Relaxed structures from a DFT study of BF3 adsorbed on bare θ-TaN(0001), ending in Ta

They can include metastable forms and reference structures, such as a clean host or a free molecule. Learned potentials proposed many of the starting structures, and made any amorphous part.

A slab (BF3N36Ta48), relaxed in rev-vdW-DF2 with the first 36 atoms held:
88
Lattice="10.1844 0 0 -5.0922 8.8199 0 0 0 26.0884" pbc="T T F"
Ta 0 0 5.017
Ta 5.092 0 5.017
Ta 2.546 1.47 5.017
Ta 7.638 1.47 5.017
Ta 0 2.94 5.017
Ta 5.092 2.94 5.017
Ta -2.546 4.41 5.017
Ta 2.546 4.41 5.017
Ta 0 5.88 5.017
Ta 5.092 5.88 5.017
Ta -2.546 7.35 5.017
Ta 2.546 7.35 5.017
N 3.394 0 6.462
N 8.487 0 6.462
N 0.849 1.47 6.462
N 5.941 1.47 6.462
N -1.698 2.94 6.462
N 3.395 2.94 6.462
N 0.849 4.41 6.462
N 5.941 4.41 6.462
N -1.698 5.88 6.462
N 3.394 5.88 6.462
N -4.243 7.35 6.462
N 0.849 7.35 6.462
Ta 0 0 7.907
Ta 5.092 0 7.907
Ta 2.546 1.47 7.907
Ta 7.638 1.47 7.907
Ta 0 2.94 7.907
Ta 5.092 2.94 7.907
Ta -2.546 4.41 7.907
Ta 2.546 4.41 7.907
Ta 0 5.88 7.907
Ta 5.092 5.88 7.907
Ta -2.546 7.35 7.907
Ta 2.546 7.35 7.907
N 3.396 -0.001 9.355
N 0.848 1.47 9.355
N 5.94 1.468 9.355
N 3.394 2.94 9.353
N 8.486 2.939 9.354
N 0.848 4.411 9.355
N 5.941 4.409 9.355
N -1.695 5.88 9.355
N 3.393 5.881 9.355
N -4.243 7.349 9.353
N 0.849 7.349 9.359
N 3.393 8.817 9.355
Ta 2.547 1.471 10.803
Ta 7.636 1.465 10.804
Ta -0.002 2.94 10.803
Ta 5.091 2.94 10.802
Ta -2.545 4.409 10.803
Ta 2.543 4.415 10.804
Ta 0.001 5.881 10.811
Ta 5.092 5.882 10.803
Ta 2.544 7.349 10.811
Ta -2.541 7.35 10.805
Ta 0.001 8.818 10.811
Ta 5.092 8.818 10.802
N 3.401 0.002 12.224
N 0.848 1.469 12.209
N 5.933 1.464 12.223
N 3.391 2.944 12.213
N 8.484 2.935 12.214
N 0.842 4.415 12.224
N 5.94 4.409 12.209
N -1.69 5.876 12.224
N 3.394 5.887 12.224
N -4.238 7.349 12.214
N 3.394 8.811 12.223
N 0.849 7.349 12.264
Ta 0.009 0.002 13.682
Ta 5.072 0.033 13.726
Ta 2.531 1.476 13.683
Ta 7.651 1.494 13.673
Ta 0.001 2.927 13.683
Ta 5.089 2.949 13.682
Ta 2.562 4.379 13.675
Ta 7.626 4.404 13.683
Ta -0.018 5.848 13.727
Ta 5.105 5.87 13.683
Ta -2.581 7.348 13.675
Ta 2.585 7.35 13.727
B 0.847 7.349 15.539
F 0.168 6.17 15.987
F 2.198 7.34 16.001
F 0.167 8.513 16.004

A slab (BF3N36Ta48), relaxed in vdW-DF2 with the first 36 atoms held:
88
Lattice="10.427 0 0 -5.2135 9.03 0 0 0 26.7098" pbc="T T F"
Ta 0 0 5.136
Ta 5.214 0 5.136
Ta 2.606 1.505 5.136
Ta 7.82 1.505 5.136
Ta 0 3.01 5.136
Ta 5.214 3.01 5.136
Ta -2.606 4.515 5.136
Ta 2.606 4.515 5.136
Ta 0 6.02 5.136
Ta 5.213 6.02 5.136
Ta -2.606 7.525 5.136
Ta 2.606 7.525 5.136
N 3.475 0 6.616
N 8.689 0 6.616
N 0.869 1.505 6.616
N 6.083 1.505 6.616
N -1.738 3.01 6.616
N 3.475 3.01 6.616
N 0.869 4.515 6.616
N 6.083 4.515 6.616
N -1.738 6.02 6.616
N 3.475 6.02 6.616
N -4.345 7.525 6.616
N 0.869 7.525 6.616
Ta 0 0 8.095
Ta 5.214 0 8.095
Ta 2.606 1.505 8.095
Ta 7.82 1.505 8.095
Ta 0 3.01 8.095
Ta 5.214 3.01 8.095
Ta -2.606 4.515 8.095
Ta 2.606 4.515 8.095
Ta 0 6.02 8.095
Ta 5.213 6.02 8.095
Ta -2.606 7.525 8.095
Ta 2.606 7.525 8.095
N 0.869 1.504 9.577
N 6.081 1.503 9.577
N 3.475 3.01 9.575
N 8.689 3.009 9.576
N 0.868 4.516 9.578
N 6.082 4.514 9.577
N -1.736 6.02 9.578
N 3.474 6.021 9.578
N -4.344 7.524 9.575
N 0.869 7.524 9.582
N -1.736 9.029 9.578
N 3.473 9.027 9.577
Ta 2.607 1.507 11.061
Ta 7.817 1.499 11.062
Ta -0.002 3.01 11.061
Ta 5.212 3.01 11.06
Ta -2.605 4.513 11.061
Ta 2.603 4.522 11.062
Ta 0.001 6.021 11.071
Ta 5.214 6.022 11.061
Ta -2.6 7.525 11.063
Ta 2.605 7.524 11.071
Ta 0.001 9.028 11.071
Ta 5.213 9.028 11.06
N 3.485 0.004 12.508
N 0.868 1.504 12.492
N 6.072 1.498 12.507
N 3.47 3.016 12.494
N 8.684 3.002 12.495
N 0.858 4.52 12.508
N 6.081 4.513 12.492
N -1.728 6.013 12.508
N 3.475 6.03 12.508
N -4.336 7.523 12.495
N 0.868 7.524 12.549
N 3.475 9.017 12.507
Ta 0.008 0.003 14.015
Ta 2.59 1.509 14.016
Ta 7.839 1.538 14.004
Ta 0.002 2.996 14.015
Ta 5.212 3.019 14.015
Ta 2.628 4.473 14.006
Ta 7.807 4.509 14.015
Ta 5.225 6.008 14.016
Ta -2.654 7.523 14.006
Ta 5.191 0.037 14.063
Ta -0.021 5.983 14.064
Ta 2.651 7.525 14.064
B 0.868 7.524 15.927
F 0.182 6.335 16.381
F 2.23 7.515 16.397
F 0.182 8.698 16.4
